Relaxed structures from a DFT study of an adatom of W on free-standing monolayer h-BN

They can include metastable forms and reference structures, such as a clean host or a free molecule. Learned potentials proposed many of the starting structures, and made any amorphous part.

A slab (B81N81W, charge +2, net moment 4 μB), relaxed in r2SCAN+rVV10:
163
Lattice="22.4948 0 0 -11.2474 19.4811 0 0 0 16" pbc="T T F"
N 0 1.454 6.905
N -1.253 3.609 6.939
N 1.253 3.609 6.938
B 0 4.342 6.91
N -2.501 5.772 6.932
N 0 5.77 6.899
N 2.502 5.772 6.932
B -1.253 6.5 6.908
B 1.253 6.5 6.908
B 3.755 6.498 6.941
B 18.74 6.499 6.94
N -3.75 7.936 6.928
N -1.25 7.936 6.908
N 1.25 7.936 6.91
N 3.751 7.936 6.931
N 6.25 7.935 6.947
N 11.248 7.934 6.95
N 13.747 7.934 6.948
N 16.246 7.935 6.943
B -2.501 8.661 6.92
B 0 8.661 6.912
B 2.502 8.661 6.924
B 5.002 8.658 6.94
B 7.5 8.654 6.947
B 9.998 8.651 6.945
B 12.497 8.651 6.943
B 14.995 8.654 6.942
B 17.494 8.658 6.935
N -5 10.101 6.941
N -2.5 10.102 6.934
N 0 10.101 6.931
N 2.5 10.102 6.939
N 5 10.101 6.949
N 7.499 10.098 6.949
N 9.998 10.097 6.942
N 12.497 10.097 6.939
N 14.996 10.098 6.941
B -3.749 10.822 6.948
B -1.25 10.824 6.945
B 1.25 10.824 6.948
B 11.248 10.808 6.943
B 13.748 10.811 6.944
B 16.247 10.817 6.949
B 0 0.06 6.982
B 1.268 2.192 6.973
B 21.227 2.192 6.975
N 3.751 3.609 7.013
N 6.25 3.608 7.038
N 8.749 3.608 7.035
N 11.248 3.608 7.033
N 13.746 3.608 7.04
N 16.245 3.609 7.044
N 18.744 3.609 7.017
B 2.511 4.342 6.961
B 5.009 4.336 7.004
B 7.505 4.332 7.017
B 10 4.33 7.016
B 12.495 4.33 7.018
B 14.99 4.332 7.021
B 17.486 4.336 7.008
B 19.984 4.342 6.962
N 5.001 5.772 6.967
N 7.5 5.771 6.982
N 9.998 5.771 6.985
N 12.497 5.771 6.985
N 14.996 5.771 6.983
N 17.494 5.772 6.967
B 6.254 6.495 6.963
B 8.751 6.492 6.97
B 11.248 6.491 6.971
B 13.744 6.492 6.97
B 16.242 6.495 6.963
N 8.749 7.934 6.951
B 3.75 10.822 6.956
B 6.248 10.817 6.959
B 8.747 10.811 6.951
N -6.25 12.265 6.973
N -3.751 12.267 6.976
N -1.25 12.267 6.976
N 1.251 12.267 6.979
N 3.751 12.267 6.987
N 6.25 12.264 6.985
N 8.748 12.261 6.97
N 11.248 12.259 6.958
N 13.747 12.261 6.961
B -4.998 12.984 6.993
B -2.499 12.988 6.994
B 0 12.988 6.994
B 2.499 12.988 7.001
B 4.998 12.984 7.006
B 7.496 12.974 6.995
B 9.995 12.964 6.975
B 12.5 12.964 6.97
B 14.999 12.974 6.983
N -7.5 14.428 7.025
N -5.002 14.432 7.036
N -2.501 14.433 7.032
N 0 14.432 7.031
N 2.502 14.433 7.041
N 7.5 14.428 7.039
N 9.997 14.423 7.009
N 12.498 14.423 7.004
B 8.741 15.127 7.046
B 11.248 15.107 7.019
B 13.754 15.127 7.035
B -1.249 15.153 7.047
B 7.507 0.005 7.112
B 10 0.003 7.091
B 12.495 0.003 7.095
B 14.989 0.005 7.122
N 2.497 1.445 7.111
N 4.999 1.446 7.124
N 7.499 1.445 7.094
N 9.998 1.444 7.076
N 12.497 1.444 7.08
N 14.996 1.445 7.103
N 17.496 1.446 7.134
N 19.998 1.445 7.116
B 3.768 2.18 7.082
B 6.261 2.173 7.085
B 8.754 2.168 7.068
B 11.248 2.167 7.063
B 13.742 2.168 7.074
B 16.235 2.173 7.094
B 18.727 2.18 7.088
N 5.003 14.432 7.05
B -6.243 15.146 7.058
B 6.244 15.145 7.073
B -3.746 15.152 7.055
B 1.249 15.153 7.051
B 3.747 15.152 7.067
N -8.749 16.592 7.1
N -6.253 16.598 7.118
N -3.752 16.598 7.093
N -1.25 16.597 7.076
N 1.251 16.597 7.081
N 3.752 16.598 7.106
N 6.254 16.598 7.134
N 8.749 16.592 7.11
N 11.247 16.584 7.067
B -7.481 17.313 7.15
B -4.99 17.319 7.121
B -2.496 17.319 7.092
B 0 17.318 7.084
B 2.496 17.319 7.1
B 4.99 17.319 7.135
B 9.982 17.266 7.109
B 12.513 17.265 7.104
N -5 18.762 7.138
N -2.5 18.762 7.102
N 0 18.761 7.093
N 2.5 18.762 7.11
B 2.541 0.029 7.22
B 5.017 0.01 7.158
B 17.478 0.01 7.169
B 19.954 0.03 7.226
B 7.482 17.314 7.162
N -7.504 18.763 7.212
N 5.001 18.763 7.151
N 7.504 18.763 7.223
N -10.027 18.76 7.295
N 10.027 18.76 7.297
W 11.252 18.572 9.101

A slab (B81N81W, net moment 6 μB), relaxed in r2SCAN+rVV10:
163
Lattice="22.4948 0 0 -11.2474 19.4811 0 0 0 16" pbc="T T F"
B 5.001 0 6.638
B 7.499 0 6.617
B 9.998 0 6.606
B 12.497 0 6.614
B 14.996 0 6.633
N 5 1.443 6.632
N 7.499 1.443 6.612
N 9.998 1.443 6.607
N 12.497 1.443 6.62
N 14.996 1.443 6.643
B 3.751 2.165 6.641
B 6.249 2.165 6.619
B 8.749 2.165 6.608
B 11.248 2.165 6.615
B 13.747 2.165 6.636
N 3.75 3.608 6.632
N 6.249 3.608 6.613
N 8.748 3.608 6.607
N 11.248 3.608 6.62
N 13.747 3.608 6.646
B 2.501 4.33 6.638
B 5 4.329 6.619
B 7.499 4.329 6.607
B 9.998 4.329 6.614
B 12.497 4.329 6.637
N 2.5 5.773 6.63
N 4.999 5.772 6.611
N 7.499 5.772 6.606
N 9.998 5.772 6.618
N 12.497 5.772 6.645
B 1.25 6.494 6.637
B 3.75 6.494 6.616
B 6.249 6.494 6.607
B 8.748 6.494 6.613
B 11.248 6.494 6.636
N 1.25 7.937 6.628
N 3.75 7.937 6.609
N 6.249 7.937 6.605
N 8.748 7.937 6.618
N 11.248 7.937 6.645
B 0 8.658 6.636
B 2.5 8.658 6.614
B 4.999 8.658 6.605
B 7.499 8.658 6.613
B 9.998 8.658 6.635
N 0 10.101 6.626
N 2.5 10.101 6.607
N 4.999 10.101 6.604
N 7.499 10.101 6.618
N 9.998 10.101 6.644
B -1.249 10.823 6.634
B 1.25 10.823 6.611
B 3.749 10.823 6.603
B 6.249 10.822 6.612
B 8.748 10.822 6.635
N -1.249 12.266 6.623
N 1.25 12.266 6.604
N 3.749 12.266 6.602
N 6.249 12.265 6.616
N 8.748 12.265 6.642
B -2.499 12.987 6.633
B 0 12.987 6.609
B 2.5 12.987 6.601
B 4.999 12.987 6.61
B 7.498 12.986 6.632
N -2.499 14.43 6.625
N 0 14.43 6.604
N 2.5 14.43 6.601
N 4.999 14.43 6.614
N 7.498 14.429 6.637
B -3.749 15.152 6.635
B -1.249 15.152 6.611
B 1.25 15.152 6.601
B 3.749 15.152 6.609
B 6.248 15.151 6.629
N -3.749 16.595 6.627
N -1.249 16.595 6.606
N 1.25 16.595 6.602
N 3.749 16.595 6.615
N 6.248 16.594 6.636
B -4.998 17.316 6.637
B -2.499 17.316 6.614
B 0 17.317 6.604
B 2.499 17.317 6.611
B 4.998 17.316 6.629
N -4.998 18.76 6.629
N -2.499 18.76 6.61
N 0 18.76 6.605
N 2.499 18.76 6.618
N 4.998 18.76 6.638
B 0.008 0.005 6.684
B 2.503 0.001 6.658
B 17.493 0.001 6.653
B 19.988 0.004 6.682
N 0.001 1.446 6.666
N 2.501 1.443 6.655
N 17.495 1.443 6.663
N 19.995 1.446 6.669
B -1.249 2.168 6.669
B 1.252 2.167 6.658
B 16.245 2.165 6.659
B 18.744 2.167 6.67
N -1.249 3.609 6.667
N 1.251 3.609 6.652
N 16.246 3.608 6.668
N 18.745 3.609 6.675
B -2.5 4.33 6.673
B 0.001 4.33 6.658
B 14.996 4.329 6.662
B 17.495 4.33 6.676
N -2.499 5.773 6.673
N 0.001 5.773 6.653
N 14.997 5.772 6.67
N 17.496 5.773 6.681
B -3.749 6.494 6.678
B -1.249 6.494 6.66
B 13.747 6.494 6.662
B 16.246 6.494 6.679
N -3.749 7.937 6.675
N -1.249 7.937 6.653
N 13.747 7.937 6.67
N 16.246 7.937 6.682
B -4.999 8.658 6.679
B -2.499 8.658 6.661
B 12.497 8.658 6.662
B 14.997 8.658 6.679
N -4.998 10.101 6.675
N -2.499 10.101 6.653
N 12.497 10.101 6.669
N 14.997 10.101 6.681
B -6.248 10.823 6.678
B -3.749 10.823 6.661
B 11.248 10.822 6.661
B 13.747 10.822 6.678
N -6.248 12.266 6.674
N -3.749 12.266 6.652
N 11.248 12.265 6.667
N 13.747 12.265 6.68
B -7.498 12.987 6.677
B -4.998 12.987 6.661
B 9.998 12.986 6.658
B 12.498 12.986 6.675
N -7.498 14.43 6.672
N -4.998 14.43 6.653
N 9.998 14.429 6.663
N 12.498 14.429 6.674
B 8.747 15.149 6.653
B 11.249 15.149 6.67
B -8.747 15.151 6.672
B -6.248 15.152 6.66
N -8.747 16.594 6.667
N -6.248 16.595 6.652
N 8.746 16.593 6.656
N 11.25 16.593 6.669
B -9.995 17.315 6.669
B -7.497 17.316 6.658
B 7.496 17.315 6.651
B 9.998 17.307 6.682
N -9.994 18.759 6.665
N -7.497 18.76 6.652
N 7.496 18.759 6.657
N 9.998 18.76 6.684
W 10.001 18.754 9.399

A slab (B81N81W, charge +1, net moment 5 μB), relaxed in r2SCAN+rVV10:
163
Lattice="22.4948 0 0 -11.2474 19.4811 0 0 0 16" pbc="T T F"
B 8.748 6.495 6.75
N 8.748 7.937 6.748
B 7.5 8.658 6.749
B 2.508 0.001 6.823
B 5.003 0.001 6.78
B 7.5 0.001 6.76
B 9.997 0.001 6.763
B 12.493 0.001 6.79
B 14.989 0.001 6.833
N 2.503 1.445 6.829
N 5.001 1.444 6.782
N 7.499 1.444 6.76
N 9.998 1.444 6.764
N 12.496 1.444 6.793
N 14.994 1.445 6.84
B 3.759 2.168 6.802
B 6.253 2.167 6.767
B 8.748 2.166 6.758
B 11.244 2.167 6.775
B 13.738 2.168 6.814
N 3.752 3.609 6.798
N 6.25 3.609 6.764
N 8.748 3.609 6.756
N 11.246 3.609 6.773
N 13.744 3.609 6.811
B 2.511 4.336 6.816
B 5.005 4.333 6.775
B 7.501 4.331 6.756
B 9.996 4.331 6.76
B 12.491 4.333 6.786
B 14.986 4.336 6.828
N 0.003 5.774 6.837
N 2.502 5.774 6.801
N 5.001 5.773 6.768
N 7.499 5.773 6.752
N 9.997 5.773 6.756
N 12.496 5.773 6.778
N 14.994 5.774 6.814
N 17.493 5.774 6.846
B -3.753 6.501 6.84
B -1.245 6.501 6.836
B 1.258 6.5 6.808
B 3.755 6.497 6.777
B 6.252 6.496 6.755
B 11.245 6.496 6.762
B 13.741 6.498 6.788
B 16.239 6.5 6.818
N -3.75 7.936 6.812
N -1.249 7.936 6.809
N 1.252 7.938 6.788
N 3.751 7.938 6.766
N 6.25 7.937 6.751
N 11.247 7.937 6.757
N 13.746 7.938 6.775
N 16.245 7.938 6.797
B -5.001 8.662 6.794
B -2.499 8.661 6.8
B 0.003 8.661 6.789
B 2.503 8.661 6.771
B 5.002 8.659 6.755
B 9.997 8.658 6.751
B 12.495 8.659 6.762
B 14.993 8.661 6.779
N -4.999 10.101 6.775
N -2.499 10.1 6.778
N 0.001 10.101 6.772
N 2.501 10.102 6.762
N 5 10.101 6.755
N 7.499 10.101 6.753
N 9.998 10.101 6.754
N 12.497 10.101 6.758
N 14.996 10.102 6.767
B -6.25 10.824 6.766
B -3.749 10.824 6.77
B -1.249 10.824 6.769
B 1.251 10.824 6.763
B 3.751 10.822 6.758
B 6.25 10.82 6.757
B 8.748 10.82 6.757
B 11.247 10.82 6.758
B 13.746 10.822 6.761
N -6.249 12.266 6.76
N -3.749 12.266 6.759
N -1.249 12.266 6.759
N 1.251 12.266 6.759
N 3.75 12.265 6.763
N 6.249 12.265 6.768
N 8.748 12.264 6.771
N 11.247 12.264 6.768
N 13.747 12.265 6.762
B -7.498 12.986 6.762
B -4.999 12.988 6.757
B -2.499 12.988 6.756
B 0.001 12.988 6.757
B 2.5 12.986 6.763
B 4.999 12.983 6.772
B 7.498 12.981 6.779
B 9.998 12.981 6.778
B 12.498 12.983 6.77
N -7.499 14.431 6.767
N -4.999 14.431 6.756
N -2.499 14.431 6.753
N 0.001 14.431 6.758
N 2.501 14.431 6.771
N 5 14.429 6.788
N 7.499 14.428 6.802
N 9.998 14.428 6.8
N 12.497 14.429 6.784
B -8.747 15.148 6.782
B 3.748 15.148 6.787
B 6.247 15.143 6.807
B 8.748 15.14 6.816
B 11.249 15.142 6.803
B -6.248 15.151 6.763
B -3.749 15.152 6.753
B -1.25 15.152 6.755
B 1.25 15.151 6.767
N -8.749 16.595 6.797
N -6.249 16.596 6.769
N -3.749 16.596 6.755
N -1.249 16.596 6.758
N 1.251 16.596 6.776
N 3.751 16.595 6.805
N 6.249 16.592 6.833
N 8.748 16.591 6.848
N 11.248 16.592 6.828
B -9.994 17.31 6.823
B -7.496 17.315 6.787
B -4.997 17.317 6.762
B -2.499 17.317 6.755
B -0.001 17.317 6.768
B 2.497 17.315 6.796
B 4.996 17.31 6.83
N -9.998 18.76 6.845
N -7.499 18.761 6.796
N -4.999 18.761 6.766
N -2.499 18.761 6.757
N 0.001 18.761 6.772
N 2.5 18.761 6.807
N 0.005 1.444 6.901
N 17.491 1.444 6.908
B -1.209 2.188 6.944
B 1.27 2.172 6.857
B 16.227 2.172 6.866
B 18.705 2.188 6.949
N -1.246 3.611 6.909
N 1.254 3.61 6.851
N 16.243 3.61 6.861
N 18.742 3.611 6.914
B -2.499 4.344 6.896
B 0.016 4.342 6.862
B 17.48 4.342 6.871
N -2.499 5.771 6.862
B 7.495 17.297 6.857
B 10.001 17.297 6.855
N 5 18.761 6.854
N 7.497 18.755 6.902
N 9.999 18.755 6.9
B 8.748 19.435 6.942
B -11.234 19.474 6.882
B 6.236 19.474 6.888
N 19.996 1.443 7.109
W 20.019 1.437 9.252

A slab (B81N81W, charge +1, net moment 5 μB), relaxed in HSE06:
163
Lattice="22.4557 0 0 -11.2278 19.4472 0 0 0 16" pbc="T T F"
B 4.994 0.001 6.746
B 7.486 0.001 6.729
B 9.979 0.001 6.731
N 4.991 1.442 6.747
N 7.486 1.441 6.728
N 9.98 1.441 6.731
B 6.241 2.163 6.734
B 8.733 2.162 6.726
B 11.224 2.163 6.738
N 6.239 3.602 6.731
N 8.733 3.602 6.724
N 11.227 3.602 6.736
B 4.996 4.325 6.739
B 7.487 4.323 6.723
B 9.979 4.323 6.726
B 12.47 4.325 6.745
N 4.992 5.763 6.733
N 7.486 5.763 6.72
N 9.98 5.763 6.722
N 12.474 5.763 6.739
B 3.748 6.486 6.74
B 6.241 6.484 6.722
B 8.733 6.483 6.718
B 11.225 6.484 6.726
B 13.718 6.486 6.747
N 3.744 7.923 6.732
N 6.239 7.923 6.72
N 8.733 7.923 6.717
N 11.227 7.923 6.723
N 13.722 7.923 6.738
B 2.499 8.645 6.736
B 4.993 8.644 6.724
B 7.486 8.643 6.717
B 9.98 8.643 6.719
B 12.473 8.644 6.727
B 14.967 8.645 6.741
N -4.99 10.083 6.74
N -2.495 10.082 6.743
N 0.001 10.083 6.738
N 2.496 10.084 6.73
N 4.991 10.083 6.723
N 7.486 10.083 6.72
N 9.98 10.083 6.721
N 12.475 10.083 6.726
N 14.97 10.084 6.734
B -6.239 10.804 6.733
B -3.743 10.805 6.736
B -1.247 10.805 6.736
B 1.249 10.804 6.731
B 3.744 10.803 6.727
B 6.239 10.802 6.723
B 8.733 10.801 6.723
B 11.227 10.802 6.725
B 13.722 10.803 6.729
N -6.238 12.244 6.729
N -3.743 12.244 6.728
N -1.247 12.244 6.728
N 1.248 12.244 6.729
N 3.743 12.244 6.73
N 6.238 12.243 6.732
N 8.733 12.243 6.733
N 11.228 12.243 6.732
N 13.723 12.244 6.731
B -7.485 12.963 6.731
B -4.99 12.965 6.727
B -2.495 12.965 6.726
B 0 12.965 6.727
B 2.496 12.963 6.731
B 4.99 12.961 6.735
B 7.485 12.959 6.74
B 9.981 12.959 6.74
B 12.476 12.961 6.736
N -7.486 14.405 6.735
N -4.991 14.405 6.726
N -2.495 14.405 6.723
N 0.001 14.405 6.727
N 2.496 14.405 6.737
N 4.991 14.404 6.749
N 12.475 14.404 6.748
B -8.732 15.122 6.747
B -6.237 15.125 6.732
B -3.742 15.126 6.724
B -1.247 15.126 6.725
B 1.247 15.125 6.734
B 3.742 15.122 6.749
N -6.239 16.567 6.737
N -3.743 16.567 6.725
N -1.247 16.567 6.727
N 1.249 16.567 6.74
B -4.989 17.287 6.731
B -2.495 17.287 6.725
B -0.001 17.287 6.734
N -4.991 18.728 6.734
N -2.495 18.728 6.727
N 0.001 18.728 6.737
B 2.502 0 6.791
B 12.472 0.001 6.751
B 14.963 0 6.795
N 2.497 1.442 6.796
N 12.475 1.442 6.753
N 14.968 1.442 6.801
B 1.266 2.168 6.832
B 3.751 2.164 6.765
B 13.715 2.164 6.772
B 16.2 2.168 6.836
N 1.251 3.603 6.818
N 3.745 3.603 6.76
N 13.721 3.603 6.767
N 16.215 3.603 6.824
B 0.015 4.333 6.832
B 2.505 4.327 6.777
B 14.96 4.328 6.784
B 17.451 4.334 6.837
N -2.495 5.761 6.824
N 0.002 5.763 6.798
N 2.497 5.763 6.761
N 14.968 5.763 6.768
N 17.463 5.763 6.803
B -3.746 6.488 6.798
B -1.244 6.488 6.795
B 1.255 6.488 6.768
B 16.211 6.488 6.774
N -3.743 7.921 6.77
N -1.247 7.921 6.768
N 1.249 7.923 6.751
N 16.217 7.923 6.756
B -4.993 8.646 6.754
B -2.495 8.646 6.759
B 0.003 8.646 6.751
N 7.486 14.403 6.761
N 9.98 14.403 6.761
B 6.237 15.117 6.767
B 8.733 15.114 6.777
B 11.229 15.117 6.766
N -8.734 16.567 6.762
N 3.745 16.567 6.765
N 6.238 16.564 6.796
N 8.733 16.563 6.818
N 11.228 16.564 6.796
B -9.977 17.28 6.791
B -7.483 17.285 6.753
B 2.493 17.285 6.756
B 4.987 17.28 6.793
B 7.483 17.268 6.831
B 9.984 17.268 6.831
N -9.982 18.728 6.818
N -7.486 18.728 6.762
N 2.496 18.728 6.767
N 4.992 18.728 6.821
N 0.004 1.442 6.895
N 17.462 1.442 6.897
B -1.208 2.183 6.948
N -1.244 3.604 6.895
N 18.71 3.604 6.898
B -2.495 4.336 6.872
N 7.485 18.723 6.893
N 9.981 18.723 6.894
B -11.216 19.44 6.869
B 6.226 19.44 6.87
B 8.733 19.403 6.947
B 18.674 2.183 6.95
N 19.961 1.441 7.137
W 19.966 1.437 9.283

A slab (B81N81W, net moment 6 μB), relaxed in HSE06:
163
Lattice="22.4557 0 0 -11.2278 19.4472 0 0 0 16" pbc="T T F"
B 9.982 -0.001 6.345
B 12.477 -0.001 6.349
N 9.982 1.439 6.343
N 12.477 1.439 6.346
B 8.735 2.16 6.346
B 11.229 2.16 6.342
B 13.724 2.16 6.349
N 8.735 3.6 6.342
N 11.23 3.6 6.337
N 13.725 3.6 6.341
B 7.487 4.32 6.345
B 9.982 4.32 6.337
B 12.477 4.32 6.336
B 14.972 4.32 6.342
N -2.493 5.761 6.346
N 4.992 5.761 6.347
N 7.487 5.761 6.341
N 9.982 5.761 6.335
N 12.477 5.761 6.332
N 14.972 5.761 6.334
N 17.467 5.761 6.339
B -3.741 6.481 6.336
B -1.246 6.481 6.341
B 1.249 6.481 6.344
B 3.744 6.481 6.345
B 6.239 6.481 6.342
B 8.735 6.481 6.338
B 11.23 6.481 6.334
B 13.725 6.481 6.332
B 16.22 6.481 6.333
N -3.741 7.922 6.326
N -1.246 7.922 6.328
N 1.249 7.922 6.333
N 3.744 7.922 6.338
N 6.239 7.922 6.341
N 8.735 7.922 6.34
N 11.23 7.922 6.337
N 13.725 7.922 6.331
N 16.22 7.922 6.327
B -4.988 8.642 6.325
B -2.493 8.642 6.324
B 0.002 8.642 6.327
B 2.497 8.642 6.333
B 4.992 8.642 6.34
B 7.487 8.642 6.343
B 9.982 8.642 6.342
B 12.477 8.642 6.337
B 14.972 8.642 6.33
N -4.988 10.082 6.324
N -2.493 10.082 6.319
N 0.002 10.082 6.321
N 2.497 10.082 6.33
N 4.992 10.082 6.342
N 12.477 10.082 6.346
N 14.972 10.082 6.335
B -6.236 10.803 6.333
B -3.741 10.803 6.322
B -1.246 10.803 6.32
B 1.249 10.803 6.326
B 3.744 10.803 6.338
B 13.725 10.803 6.346
N -6.236 12.243 6.341
N -3.741 12.243 6.326
N -1.246 12.243 6.321
N 1.249 12.243 6.328
N 3.744 12.243 6.343
B -4.988 12.963 6.338
B -2.493 12.963 6.326
B 0.002 12.963 6.326
B 2.497 12.963 6.339
N -4.988 14.404 6.347
N -2.493 14.404 6.332
N 0.002 14.404 6.332
N 2.497 14.404 6.345
B -3.741 15.124 6.343
B -1.246 15.124 6.334
B 1.249 15.124 6.341
N -3.741 16.565 6.35
N -1.246 16.565 6.34
N 1.249 16.565 6.345
B -2.493 17.285 6.346
B 0.002 17.285 6.343
N -2.493 18.726 6.348
N 0.002 18.726 6.345
B 0.005 0 6.416
B 2.498 -0.001 6.398
B 4.992 -0.001 6.376
B 7.487 -0.001 6.356
B 14.972 -0.001 6.365
B 17.466 -0.001 6.389
B 19.96 0 6.416
N 0.002 1.44 6.402
N 2.497 1.439 6.391
N 4.992 1.439 6.372
N 7.487 1.439 6.354
N 14.972 1.439 6.36
N 17.467 1.439 6.381
N 19.962 1.44 6.398
B -1.246 2.161 6.393
B 1.25 2.16 6.39
B 3.745 2.16 6.377
B 6.24 2.16 6.36
B 16.219 2.16 6.365
B 18.714 2.16 6.383
N -1.246 3.6 6.375
N 1.249 3.6 6.375
N 3.745 3.6 6.366
N 6.239 3.6 6.353
N 16.22 3.6 6.353
N 18.715 3.6 6.366
B -2.493 4.321 6.363
B 0.002 4.321 6.367
B 2.497 4.321 6.364
B 4.992 4.32 6.355
B 17.467 4.321 6.353
N 0.002 5.761 6.35
N 2.497 5.761 6.35
N 7.487 10.082 6.35
N 9.982 10.082 6.352
B 6.239 10.803 6.351
B 8.735 10.802 6.358
B 11.23 10.802 6.356
N 6.239 12.243 6.361
N 8.734 12.243 6.372
N 11.23 12.243 6.371
N 13.725 12.243 6.359
B -7.483 12.963 6.356
B 4.992 12.963 6.357
B 7.487 12.963 6.374
B 9.982 12.963 6.381
B 12.477 12.963 6.373
N -7.483 14.404 6.369
N 4.992 14.404 6.367
N 7.487 14.404 6.387
N 9.982 14.404 6.396
N 12.477 14.404 6.388
B -8.731 15.124 6.385
B -6.236 15.124 6.363
B 3.744 15.124 6.359
B 6.239 15.124 6.382
B 8.734 15.123 6.399
B 11.23 15.123 6.4
N -8.731 16.565 6.396
N -6.236 16.565 6.372
N 3.744 16.565 6.365
N 6.239 16.565 6.39
N 8.734 16.564 6.41
N 11.23 16.564 6.412
B -9.978 17.285 6.408
B -7.483 17.285 6.387
B -4.988 17.285 6.363
B 2.497 17.285 6.356
B 4.991 17.285 6.379
B 7.486 17.284 6.403
B 9.982 17.282 6.419
N -9.978 18.726 6.41
N -7.483 18.726 6.389
N -4.988 18.726 6.365
N 2.497 18.726 6.356
N 4.991 18.726 6.379
N 7.486 18.725 6.404
N 9.982 18.725 6.424
W 9.717 18.93 9.681

A slab (B81N81W, charge +2, net moment 4 μB), relaxed in HSE06:
163
Lattice="22.4557 0 0 -11.2278 19.4472 0 0 0 16" pbc="T T F"
B 4.992 0.002 6.718
B 7.487 -0.001 6.679
B 9.979 0 6.677
B 12.474 0.002 6.713
N 4.991 1.441 6.722
N 7.486 1.441 6.68
N 9.98 1.441 6.677
N 12.475 1.441 6.713
B 6.239 2.161 6.696
B 8.733 2.163 6.673
B 11.227 2.161 6.688
B 13.716 2.163 6.744
N 3.745 3.603 6.747
N 6.239 3.602 6.691
N 8.733 3.601 6.668
N 11.227 3.602 6.681
N 13.721 3.603 6.733
B 4.994 4.325 6.709
B 7.488 4.321 6.672
B 9.978 4.321 6.667
B 12.473 4.325 6.696
N 2.497 5.763 6.747
N 4.991 5.763 6.697
N 7.486 5.763 6.665
N 9.98 5.763 6.659
N 12.475 5.763 6.682
N 14.969 5.763 6.731
B 3.747 6.484 6.71
B 6.238 6.483 6.674
B 8.733 6.485 6.656
B 11.228 6.482 6.663
B 13.719 6.484 6.694
B 16.213 6.487 6.741
N -3.743 7.922 6.739
N -1.247 7.922 6.744
N 1.249 7.923 6.722
N 3.744 7.924 6.692
N 6.238 7.923 6.667
N 8.733 7.923 6.653
N 11.228 7.923 6.656
N 13.722 7.924 6.676
N 16.217 7.923 6.708
B -4.992 8.644 6.708
B -2.495 8.645 6.724
B 0.002 8.644 6.718
B 2.496 8.644 6.697
B 4.991 8.645 6.675
B 7.487 8.642 6.659
B 9.979 8.642 6.653
B 12.475 8.645 6.661
B 14.97 8.644 6.682
N -4.99 10.083 6.683
N -2.495 10.082 6.693
N 0 10.084 6.691
N 2.495 10.084 6.682
N 4.99 10.084 6.672
N 7.486 10.083 6.664
N 9.98 10.083 6.659
N 12.476 10.084 6.66
N 14.971 10.084 6.669
B -6.237 10.806 6.67
B -3.742 10.803 6.679
B -1.248 10.803 6.683
B 1.248 10.806 6.681
B 3.744 10.803 6.677
B 6.236 10.803 6.673
B 8.733 10.804 6.669
B 11.229 10.802 6.664
B 13.721 10.803 6.664
N -6.238 12.245 6.665
N -3.742 12.244 6.665
N -1.247 12.244 6.668
N 1.248 12.245 6.674
N 3.743 12.244 6.682
N 6.238 12.244 6.689
N 8.733 12.244 6.69
N 11.228 12.244 6.682
N 13.723 12.245 6.671
B -7.484 12.964 6.672
B -4.992 12.964 6.663
B -2.495 12.967 6.663
B 0.002 12.964 6.669
B 2.494 12.964 6.681
B 4.99 12.964 6.695
B 7.486 12.961 6.705
B 9.979 12.961 6.701
B 12.476 12.964 6.687
N -7.485 14.406 6.686
N -4.99 14.406 6.666
N -2.495 14.405 6.66
N 0 14.406 6.67
N 2.496 14.406 6.692
N 4.991 14.405 6.721
N 7.486 14.403 6.742
N 9.98 14.403 6.739
N 12.475 14.405 6.714
B -8.734 15.124 6.712
B -6.238 15.127 6.681
B -3.741 15.125 6.663
B -1.249 15.125 6.665
B 1.248 15.127 6.684
B 3.743 15.124 6.718
B 11.23 15.119 6.747
N -8.734 16.567 6.741
N -6.239 16.567 6.695
N -3.743 16.566 6.669
N -1.247 16.566 6.669
N 1.249 16.567 6.696
N 3.744 16.566 6.745
B -7.483 17.285 6.726
B -4.991 17.286 6.684
B -2.495 17.288 6.668
B 0.001 17.286 6.683
B 2.493 17.286 6.727
N -7.486 18.728 6.745
N -4.99 18.727 6.692
N -2.495 18.727 6.672
N 0 18.727 6.688
N 2.496 18.728 6.741
B 2.5 0.001 6.791
B 14.966 0 6.787
N 2.498 1.442 6.8
N 14.968 1.442 6.792
B 1.263 2.168 6.849
B 3.75 2.163 6.755
B 16.203 2.167 6.841
N 1.251 3.603 6.832
N 16.216 3.603 6.821
B 0.014 4.332 6.849
B 2.503 4.326 6.773
B 14.963 4.326 6.759
B 17.452 4.332 6.84
N -2.495 5.761 6.827
N 0.002 5.764 6.8
N 17.464 5.764 6.79
B -3.745 6.486 6.785
B -1.245 6.487 6.79
B 1.253 6.488 6.754
B 6.236 15.119 6.752
B 8.733 15.117 6.767
N 6.238 16.564 6.798
N 8.733 16.563 6.827
N 11.228 16.564 6.794
B -9.978 17.282 6.788
B 4.988 17.282 6.79
B 7.483 17.27 6.846
B 9.982 17.27 6.844
N -9.982 18.728 6.828
N 4.992 18.728 6.827
N 0.005 1.442 6.926
N 17.461 1.442 6.921
N -1.244 3.605 6.926
N 18.71 3.604 6.922
B -2.495 4.335 6.894
N 7.484 18.723 6.923
N 9.981 18.723 6.922
B -11.217 19.441 6.894
B 6.227 19.441 6.893
B -1.21 2.183 6.992
B 18.676 2.183 6.989
B 8.733 19.404 6.989
N 19.96 1.441 7.19
W 19.958 1.432 9.347
